Relaxed structures from a DFT study of the reaction CH3* → CH2* + H* (decomposition of an adsorbed fragment; the group's H moves to a surface C atom that is two bonds from its site) at two neighbouring atoms of a step's edge (C-CH3 and bare C) on otherwise H-covered 4H-SiC(0001) with bilayer steps

They can include metastable forms and reference structures, such as a clean host or a free molecule. Learned potentials proposed many of the starting structures, and made any amorphous part.

A slab (C81H65Si80, net moment 1 μB), relaxed in r2SCAN+rVV10 with the first 96 atoms held:
226
Lattice="12.2996 0 0 0 21.3035 0 0 0 20" pbc="T T F"
H 0 1.775 6
H 3.075 1.775 6
H 6.15 1.775 6
H 9.225 1.775 6
H 1.537 4.438 6
H 4.612 4.438 6
H 7.687 4.438 6
H 10.762 4.438 6
H 0 7.101 6
H 3.075 7.101 6
H 6.15 7.101 6
H 9.225 7.101 6
H 1.537 9.764 6
H 4.612 9.764 6
H 7.687 9.764 6
H 10.762 9.764 6
H 0 12.427 6
H 3.075 12.427 6
H 6.15 12.427 6
H 9.225 12.427 6
H 1.537 15.09 6
H 4.612 15.09 6
H 7.687 15.09 6
H 10.762 15.09 6
H 0 17.753 6
H 3.075 17.753 6
H 6.15 17.753 6
H 9.225 17.753 6
H 1.537 20.416 6
H 4.612 20.416 6
H 7.687 20.416 6
H 10.762 20.416 6
C 0 1.775 7.08
C 3.075 1.775 7.08
C 6.15 1.775 7.08
C 9.225 1.775 7.08
C 1.537 4.438 7.08
C 4.612 4.438 7.08
C 7.687 4.438 7.08
C 10.762 4.438 7.08
C 0 7.101 7.08
C 3.075 7.101 7.08
C 6.15 7.101 7.08
C 9.225 7.101 7.08
C 1.537 9.764 7.08
C 4.612 9.764 7.08
C 7.687 9.764 7.08
C 10.762 9.764 7.08
C 0 12.427 7.08
C 3.075 12.427 7.08
C 6.15 12.427 7.08
C 9.225 12.427 7.08
C 1.537 15.09 7.08
C 4.612 15.09 7.08
C 7.687 15.09 7.08
C 10.762 15.09 7.08
C 0 17.753 7.08
C 3.075 17.753 7.08
C 6.15 17.753 7.08
C 9.225 17.753 7.08
C 1.537 20.416 7.08
C 4.612 20.416 7.08
C 7.687 20.416 7.08
C 10.762 20.416 7.08
Si 0 0 7.707
Si 3.075 0 7.707
Si 6.15 0 7.707
Si 9.225 0 7.707
Si 1.537 2.663 7.707
Si 4.612 2.663 7.707
Si 7.687 2.663 7.707
Si 10.762 2.663 7.707
Si 0 5.326 7.707
Si 3.075 5.326 7.707
Si 6.15 5.326 7.707
Si 9.225 5.326 7.707
Si 1.537 7.989 7.707
Si 4.612 7.989 7.707
Si 7.687 7.989 7.707
Si 10.762 7.989 7.707
Si 0 10.652 7.707
Si 3.075 10.652 7.707
Si 6.15 10.652 7.707
Si 9.225 10.652 7.707
Si 1.537 13.315 7.707
Si 4.612 13.315 7.707
Si 7.687 13.315 7.707
Si 10.762 13.315 7.707
Si 0 15.978 7.707
Si 3.075 15.978 7.707
Si 6.15 15.978 7.707
Si 9.225 15.978 7.707
Si 1.537 18.641 7.707
Si 4.612 18.641 7.707
Si 7.687 18.641 7.707
Si 10.762 18.641 7.707
C 0 0.004 9.545
C 3.075 0.003 9.545
C 6.15 0.003 9.546
C 9.225 0.004 9.545
C 1.538 2.646 9.578
C 4.612 2.644 9.577
C 7.687 2.646 9.578
C 10.762 2.647 9.578
C 0.001 5.295 9.601
C 3.076 5.293 9.598
C 6.148 5.293 9.599
C 9.225 5.295 9.602
C 1.539 7.967 9.603
C 4.613 7.985 9.624
C 7.686 7.961 9.599
C 10.762 7.967 9.604
C 0.001 10.643 9.611
C 9.226 10.644 9.608
C 3.076 10.652 9.622
C 6.148 10.655 9.619
C 1.528 13.328 9.58
C 4.612 13.325 9.592
C 7.696 13.328 9.582
C 10.761 13.32 9.597
C 3.074 15.995 9.6
C 6.15 15.995 9.6
C 9.226 15.996 9.599
C 12.298 15.996 9.6
C 1.537 18.675 9.649
C 4.612 18.675 9.649
C 7.688 18.675 9.649
C 10.762 18.676 9.649
Si 0 1.753 10.171
Si 3.075 1.752 10.171
Si 6.15 1.752 10.171
Si 9.225 1.753 10.172
Si 1.538 4.396 10.228
Si 4.612 4.394 10.228
Si 7.687 4.397 10.229
Si 10.763 4.397 10.23
Si 0.001 7.064 10.234
Si 3.076 7.062 10.232
Si 6.148 7.061 10.234
Si 9.226 7.064 10.237
Si 1.54 9.743 10.249
Si 10.762 9.743 10.246
Si 7.685 9.753 10.236
Si 0 12.43 10.203
Si 3.062 12.447 10.191
Si 6.162 12.447 10.196
Si 9.223 12.429 10.208
Si 1.534 15.102 10.21
Si 4.612 15.103 10.214
Si 7.69 15.102 10.211
Si 10.762 15.1 10.214
Si -0.001 17.772 10.244
Si 3.074 17.771 10.244
Si 6.15 17.771 10.244
Si 9.225 17.772 10.244
Si 4.614 9.771 10.303
Si 1.537 20.493 10.255
Si 4.613 20.493 10.256
Si 7.688 20.494 10.256
Si 10.762 20.494 10.256
H 0.012 12.466 11.696
H 6.219 12.544 11.671
H 9.209 12.453 11.7
H 2.998 12.553 11.667
H 1.535 15.085 11.7
H 4.612 15.093 11.704
H 7.69 15.087 11.701
H 10.762 15.094 11.704
H 0 17.736 11.736
H 3.074 17.736 11.736
H 6.15 17.736 11.736
H 9.225 17.737 11.736
C 0 1.578 12.047
C 3.074 1.577 12.047
C 6.151 1.578 12.047
C 9.226 1.579 12.047
C 1.536 4.28 12.115
C 4.611 4.275 12.115
C 7.691 4.281 12.116
C 10.764 4.284 12.117
C 6.149 6.95 12.117
C 0.002 6.984 12.122
C 3.071 6.961 12.113
C 9.232 6.978 12.127
C 7.681 9.478 12.064
C 1.546 9.619 12.125
C 10.768 9.634 12.122
C 4.612 9.65 12.216
Si 1.537 0.509 12.345
Si 4.613 0.511 12.345
Si 7.688 0.511 12.346
Si 10.762 0.51 12.345
H 10.773 10.648 12.547
H 1.554 10.629 12.558
Si 3.073 3.35 12.718
Si 0 3.352 12.718
Si 6.151 3.352 12.718
Si 9.227 3.353 12.719
Si 1.534 6.068 12.732
Si 4.606 6.059 12.733
Si 7.693 6.068 12.736
Si 10.769 6.073 12.738
Si 3.071 8.72 12.754
Si 6.144 8.717 12.762
Si 0.003 8.76 12.753
Si 9.236 8.769 12.762
H 3.802 11.575 12.996
H 5.55 11.482 13.056
C 4.637 10.897 13.158
H 1.536 21.191 13.696
H 4.613 21.193 13.696
H 7.688 21.194 13.697
H 10.763 21.192 13.696
H 0.001 3.342 14.209
H 3.073 3.341 14.208
H 6.151 3.343 14.209
H 9.227 3.343 14.209
H 1.537 6.079 14.223
H 4.603 6.077 14.224
H 7.689 6.077 14.228
H 10.773 6.081 14.229
H 3.054 8.704 14.245
H 0 8.762 14.243
H 4.586 10.566 14.199
H 6.178 8.711 14.252
H 9.221 8.779 14.251
